Relaxed crystal structures

VO2 (I4/mmm), relaxed in r2SCAN+U:
{"group": "I4/mmm", "cell": {"a": 3.727, "c": 16.041}, "sites": [["V", "4e", 0, 0, 0.2025], ["O", "4e", 0, 0, 0.1052], ["O", "4d", 0, 0.5, 0.25]]}

VMoO5 (P4/nmm), relaxed in r2SCAN+U:
{"group": "P4/nmm", "origin": 2, "cell": {"a": 6.674, "c": 4.343}, "sites": [["V", "2c", 0.25, 0.25, 0.1602], ["Mo", "2b", 0.75, 0.25, 0.5], ["O", "2c", 0.25, 0.25, 0.7923], ["O", "8i", 0.25, 0.5348, 0.2646]]}

VMoO5 (P4/n), relaxed in r2SCAN+U:
{"group": "P4/n", "origin": 2, "cell": {"a": 6.505, "c": 4.348}, "sites": [["Mo", "2c", 0.25, 0.25, 0.1677], ["V", "2b", 0.25, 0.75, 0.5], ["O", "2c", 0.25, 0.25, 0.7802], ["O", "8g", 0.2967, 0.5399, 0.2744]]}

CsV2O5 (P4/nmm), relaxed in r2SCAN+U:
{"group": "P4/nmm", "origin": 2, "cell": {"a": 6.446, "c": 7.624}, "sites": [["Cs", "2a", 0.75, 0.25, 0], ["V", "2c", 0.25, 0.25, 0.2999], ["V", "2b", 0.75, 0.25, 0.5], ["O", "2c", 0.25, 0.25, 0.0865], ["O", "8i", 0.25, 0.5391, 0.3644]]}
